Relaxed structures: CoSi2 on Si(001), with segregated W

The contact is strained to fit the semiconductor's face, in one or more orientations, and the learned potential PET-MAD chose the terminations. DFT then relaxed each cell, with the semiconductor's middle held.

A periodic cell with two interfaces (Co20Si104W2), relaxed in r2SCAN:
126
Lattice="7.6929 0 0 0 7.6929 0 1.9216 -0.2359 35.5412" pbc="T T T"
Si 3.846 1.923 0.68
Si 7.693 1.923 0.68
Si 3.846 5.77 0.68
Si 7.693 5.77 0.68
Si 1.923 1.923 2.04
Si 5.77 1.923 2.04
Si 1.923 5.77 2.04
Si 5.77 5.77 2.04
Si 1.923 0 3.4
Si 5.77 0 3.4
Si 1.923 3.846 3.4
Si 5.77 3.846 3.4
Si 3.846 0 4.76
Si 7.693 0 4.76
Si 3.846 3.846 4.76
Si 7.693 3.846 4.76
Si 3.846 1.937 6.145
Si 3.847 5.754 6.087
Si 7.692 5.764 6.093
Si 7.692 1.924 6.157
Si 1.929 5.752 7.427
Si 5.764 5.755 7.429
Si 1.929 1.943 7.536
Si 5.762 1.944 7.537
Si 1.979 -0.043 8.812
Si 5.714 -0.04 8.818
Si 1.909 3.888 8.906
Si 5.777 3.89 8.905
Si 7.696 7.191 9.986
Si 3.845 7.062 10.131
Si 3.842 4.66 10.171
Si 7.689 4.719 10.177
W 7.684 1.745 11.085
Co 1.875 3.909 11.214
Co 5.808 3.915 11.215
Si 1.977 1.989 12.489
Si 5.707 1.997 12.493
Si 3.84 3.785 12.529
Si 3.834 7.484 12.466
Si 7.688 3.883 12.608
Si 1.959 5.707 12.62
Si 5.724 5.705 12.622
Si 7.696 7.579 12.577
Co 3.84 1.732 13.682
Co 7.692 1.913 13.801
Co 7.686 5.796 13.843
Co 3.841 5.649 13.899
Si 1.925 1.819 15.115
Si 5.76 1.82 15.112
Si 3.841 3.695 15.14
Si 3.841 -0.083 15.162
Si 7.692 0.014 15.184
Si 7.689 3.791 15.166
Si 1.913 5.658 15.181
Si 5.769 5.658 15.182
Co 1.922 -0.083 16.446
Co 5.763 -0.079 16.438
Co 1.923 3.728 16.437
Co 5.761 3.727 16.432
Si 3.844 3.721 17.75
Si 3.846 7.566 17.745
Si 1.925 1.828 17.759
Si 5.763 1.827 17.767
Si 7.688 3.729 17.752
Si 1.921 5.663 17.759
Si 5.764 5.672 17.761
Si 7.684 7.565 17.752
Co 3.845 1.78 19.074
Co 7.686 1.784 19.067
Co 3.847 5.666 19.08
Co 7.685 5.665 19.074
Si 1.917 1.689 20.329
Si 3.84 3.735 20.331
Si 7.695 3.736 20.332
Si 1.919 5.604 20.347
Si 3.848 -0.12 20.4
Si 7.684 -0.119 20.398
Si 5.767 1.786 20.352
Si 5.767 5.701 20.372
Co 5.767 3.75 21.616
Co 1.922 3.603 21.673
Co 1.917 7.482 21.714
Co 5.768 -0.028 21.834
Si 1.914 1.819 22.936
Si 3.885 3.695 22.895
Si 7.649 3.693 22.897
Si 1.92 5.516 22.911
Si 5.768 5.613 22.99
Si 3.9 7.4 23.024
Si 7.632 7.406 23.028
Si 5.773 1.914 23.053
Co 3.801 5.483 24.308
Co 7.733 5.487 24.309
W 1.924 -0.034 24.431
Si 1.92 4.678 25.348
Si 5.765 2.33 25.393
Si 5.766 4.734 25.351
Si 1.916 2.206 25.541
Si 3.833 5.499 26.624
Si 7.7 5.501 26.624
Si 3.898 1.737 26.712
Si 7.631 1.74 26.716
Si 3.85 7.444 27.996
Si 7.682 7.445 27.996
Si 3.849 3.633 28.104
Si 7.683 3.636 28.106
Si 1.92 3.618 29.443
Si 5.766 3.628 29.45
Si 5.766 7.445 29.393
Si 1.92 7.457 29.38
Si 1.922 1.687 30.782
Si 5.768 1.687 30.782
Si 1.922 5.534 30.782
Si 5.768 5.534 30.782
Si 3.845 1.687 32.141
Si 7.691 1.687 32.141
Si 3.845 5.534 32.141
Si 7.691 5.534 32.141
Si 3.845 3.61 33.501
Si 7.691 3.61 33.501
Si 3.845 7.457 33.501
Si 7.691 7.457 33.501
Si 1.922 3.61 34.861
Si 5.768 3.61 34.861
Si 1.922 7.457 34.861
Si 5.768 7.457 34.861

A periodic cell with two interfaces (Co19Si106W2), relaxed in r2SCAN:
127
Lattice="3.8464 3.8464 0 -7.6929 7.6929 0 1.3707 0.6869 35.5675" pbc="T T T"
Si 0 1.923 0.68
Si -3.846 5.77 0.68
Si 0 5.77 0.68
Si -3.846 9.616 0.68
Si 1.923 1.923 2.04
Si -1.923 5.77 2.04
Si 1.923 5.77 2.04
Si -1.923 9.616 2.04
Si -1.923 3.846 3.4
Si 1.923 3.846 3.4
Si -5.77 7.693 3.4
Si -1.923 7.693 3.4
Si 0 3.846 4.76
Si 3.846 3.846 4.76
Si -3.846 7.693 4.76
Si 0 7.693 4.76
Si -3.84 5.766 6.124
Si -0.029 5.758 6.098
Si -3.83 9.63 6.112
Si -0.002 1.92 6.151
Si 1.968 1.907 7.501
Si -1.92 5.733 7.491
Si 1.86 5.761 7.468
Si -1.917 9.633 7.479
Si -1.924 7.689 8.775
Si -1.98 3.802 8.877
Si 1.91 3.848 8.858
Si -5.678 7.685 8.896
Si 0.058 0.681 10.015
Si -0.119 3.025 10.117
Si -0.091 7.509 10.197
Si -3.726 7.885 10.233
W 1.818 3.958 11.483
Co -0.486 6.383 12.099
Si -2.78 6.57 12.097
Si -0.921 8.722 12.133
Co -3.195 8.914 12.141
Si -5.394 9.316 12.148
Si 1.723 6.284 12.224
Si -3.463 11.14 12.169
Si -0.503 4.191 12.253
Si 1.02 2.965 13.908
Si 2.871 4.799 13.908
Co -6.382 8.35 13.923
Co -3.784 5.77 13.988
Si -4.075 8.031 14.031
Si -2.222 9.888 14.03
Co -1.248 3.24 14.1
Si -1.512 5.539 14.108
Si 0.301 7.346 14.069
Co 1.975 3.858 15.791
Si -5.429 9.272 15.85
Si -0.286 4.187 15.937
Si 1.647 6.126 15.929
Si -2.881 6.712 15.936
Si -0.883 8.717 15.927
Co -3.159 8.981 15.903
Si -3.45 11.256 15.864
Co -0.609 6.454 15.981
Si 1.035 2.915 17.714
Si 2.912 4.792 17.72
Co -6.361 8.345 17.741
Co -1.239 3.223 17.783
Si -1.545 5.5 17.846
Co -3.811 5.793 17.826
Si -4.1 8.059 17.787
Si -2.225 9.925 17.78
Si 0.332 7.377 17.852
Co 1.976 3.838 19.585
Si -0.279 4.167 19.636
Si 1.653 6.106 19.629
Si -5.443 9.268 19.639
Si -3.444 11.274 19.63
Si -2.876 6.729 19.703
Si -0.897 8.714 19.717
Co -3.166 9.004 19.664
Co -0.608 6.435 19.775
Si 1.066 2.948 21.496
Co -1.232 3.208 21.465
Si 2.878 4.756 21.457
Si -4.105 8.099 21.536
Si -2.25 9.956 21.535
Co -3.791 5.79 21.644
Co -6.389 8.371 21.578
Si -1.504 5.495 21.658
Si 0.346 7.329 21.658
Si -0.357 4.01 23.341
Si 1.871 6.104 23.312
Si -2.863 6.847 23.397
Si -0.933 8.671 23.418
Co -3.132 9.074 23.425
Si -5.405 9.267 23.433
Si 4.146 3.724 23.467
Co 1.852 3.913 23.466
W -0.449 6.336 24.082
Si -2.599 10.106 25.331
Si 1.459 2.789 25.369
Si 1.488 7.272 25.448
Si -2.536 5.77 25.551
Si -0.498 2.651 26.689
Si -4.493 6.46 26.669
Si -0.542 6.45 26.708
Si -4.399 10.303 26.79
Si -0.491 4.538 28.098
Si 3.288 4.566 28.075
Si -4.407 8.359 28.088
Si -0.598 8.392 28.065
Si -2.475 4.537 29.416
Si -6.33 8.383 29.443
Si 1.399 4.545 29.469
Si -2.494 8.366 29.455
Si 1.371 2.61 30.808
Si -2.476 6.457 30.808
Si 1.371 6.457 30.808
Si -2.476 10.303 30.808
Si -0.553 2.61 32.168
Si -4.399 6.457 32.168
Si -0.553 6.457 32.168
Si -4.399 10.303 32.168
Si -0.553 4.533 33.528
Si 3.294 4.533 33.528
Si -4.399 8.38 33.528
Si -0.553 8.38 33.528
Si -2.476 4.533 34.887
Si 1.371 4.533 34.887
Si -6.322 8.38 34.887
Si -2.476 8.38 34.887

A periodic cell with two interfaces (Co26Si140W2), relaxed in r2SCAN:
168
Lattice="3.8464 7.6929 0 -7.6929 3.8464 0 0.0593 -3.9452 37.8761" pbc="T T T"
Si -3.846 1.923 0.68
Si 0 1.923 0.68
Si -3.846 5.77 0.68
Si 0 5.77 0.68
Si -3.846 9.616 0.68
Si -1.923 1.923 2.04
Si -5.77 5.77 2.04
Si -1.923 5.77 2.04
Si 1.923 5.77 2.04
Si -1.923 9.616 2.04
Si -5.77 3.846 3.4
Si -1.923 3.846 3.4
Si 1.923 3.846 3.4
Si -1.923 7.693 3.4
Si 1.923 7.693 3.4
Si 0 0 4.76
Si -3.846 3.846 4.76
Si 0 3.846 4.76
Si -3.846 7.693 4.76
Si 0 7.693 4.76
Si -0.049 1.914 6.119
Si -3.888 5.761 6.112
Si 0.041 5.776 6.099
Si -3.723 9.617 6.112
Si -3.87 1.93 6.161
Si -1.925 5.808 7.398
Si 2.042 5.77 7.376
Si -1.959 1.945 7.519
Si -5.843 5.691 7.476
Si -1.881 9.618 7.651
Si 1.949 3.832 8.685
Si -1.941 3.939 8.807
Si 1.927 7.649 8.778
Si -1.914 7.609 8.948
Si -5.805 3.875 9.055
Si 0.066 4.48 9.904
Si 0.089 6.876 10.006
Si -3.801 4.662 10.142
Si -3.939 7.069 10.073
Si -0.161 0.029 10.326
Si 0.344 3.928 12.155
Si -0.052 1.451 12.294
Si -2.81 4.366 12.312
Si 3.325 6.467 12.324
Si 0.783 7.093 12.256
Si -4.739 7.515 12.313
Si -5.47 2.122 12.491
Si -5.219 5.018 12.531
Si -2.283 7.515 12.523
Si -3.035 1.814 12.571
Co -1.328 2.927 13.524
Co 1.791 5.262 13.463
W -0.976 5.651 13.458
Co -6.698 3.715 13.627
Co -3.68 6.07 13.773
Co -0.525 8.271 13.916
Si -0.181 1.404 14.972
Si 0.281 4.017 14.968
Si 3.318 6.399 14.973
Si -4.823 7.618 15.017
Si -2.805 1.81 15.064
Si -5.556 2.198 15.052
Si -2.572 4.438 15.057
Si -5.188 4.867 15.063
Si 0.747 6.758 15.057
Si -2.199 7.221 15.125
Co -0.914 5.601 16.222
Co -1.657 0.246 16.303
Co 1.344 2.581 16.299
Co -4.014 3.327 16.343
Co -3.28 8.748 16.332
Si -0.558 -1.275 17.644
Si -0.145 1.408 17.626
Si -2.859 1.766 17.631
Si -5.561 2.178 17.645
Si 0.196 4.107 17.631
Si -2.443 4.493 17.625
Si -5.194 4.87 17.629
Si 0.601 6.773 17.607
Si -2.087 7.153 17.623
Si -4.793 7.555 17.628
Co -4.392 0.607 18.922
Co -1.325 2.924 18.921
Co 1.745 5.263 18.919
Co -3.626 6.009 18.91
Co -6.72 3.715 18.95
Si -0.586 -1.263 20.229
Si -0.211 1.385 20.238
Si -2.842 1.753 20.219
Si -5.554 2.157 20.191
Si 2.89 3.702 20.199
Si 0.213 4.097 20.209
Si -2.478 4.461 20.211
Si -5.167 4.88 20.205
Si 0.621 6.792 20.238
Si -2.087 7.146 20.208
Co 1.325 2.576 21.523
Co -4.006 3.304 21.517
Co -0.914 5.6 21.525
Co -3.261 8.701 21.486
Co -1.727 0.254 21.648
Si -5.565 2.137 22.748
Si -5.245 4.826 22.725
Si -0.557 -1.413 22.786
Si -0.14 1.51 22.831
Si -2.907 1.867 22.845
Si 2.856 3.724 22.811
Si -2.401 4.413 22.798
Si 0.539 6.684 22.836
Si -2.076 7.186 22.757
Si 0.211 4.087 22.914
Co -3.657 5.971 23.885
Co 0.944 -0.164 24.098
Co -4.423 0.595 24.192
Co 1.751 5.201 24.274
W -1.694 0.227 24.427
Co -1.309 2.981 24.356
Si -5.535 2.21 25.219
Si -5.033 4.747 25.219
Si -2.19 7.07 25.268
Si -2.552 4.587 25.382
Si 3.043 3.592 25.451
Si -0.31 -1.605 25.585
Si 0.068 1.496 25.599
Si -3.083 1.976 25.601
Si 0.384 6.641 25.598
Si 0.438 3.934 25.7
Co 1.858 2.19 26.805
Si -3.81 4.889 27.577
Si 0.054 5.454 27.588
Si -3.725 2.483 27.821
Si 0.003 -1.309 27.882
Si 0.046 1.085 27.961
Si -1.915 5.591 28.919
Si -1.923 -1.999 29.033
Si -5.705 1.863 28.972
Si -1.865 1.834 29.11
Si 2.005 1.791 29.079
Si -5.728 -0.127 30.274
Si -1.96 -0.104 30.442
Si -5.672 3.717 30.442
Si -1.781 3.768 30.425
Si 2.031 3.76 30.378
Si 0.038 -0.103 31.747
Si -3.752 7.596 31.731
Si -3.865 -0.101 31.761
Si -3.737 3.745 31.769
Si 0.121 3.754 31.769
Si 0.059 -2.022 33.116
Si -3.787 1.824 33.116
Si 0.059 1.824 33.116
Si -3.787 5.671 33.116
Si 0.059 5.671 33.116
Si -1.864 -2.022 34.476
Si -5.71 1.824 34.476
Si -1.864 1.824 34.476
Si 1.982 1.824 34.476
Si -1.864 5.671 34.476
Si -5.71 -0.099 35.836
Si -1.864 -0.099 35.836
Si -5.71 3.748 35.836
Si -1.864 3.748 35.836
Si 1.982 3.748 35.836
Si -3.787 -0.099 37.196
Si 0.059 -0.099 37.196
Si -3.787 3.748 37.196
Si 0.059 3.748 37.196
Si -3.787 7.594 37.196
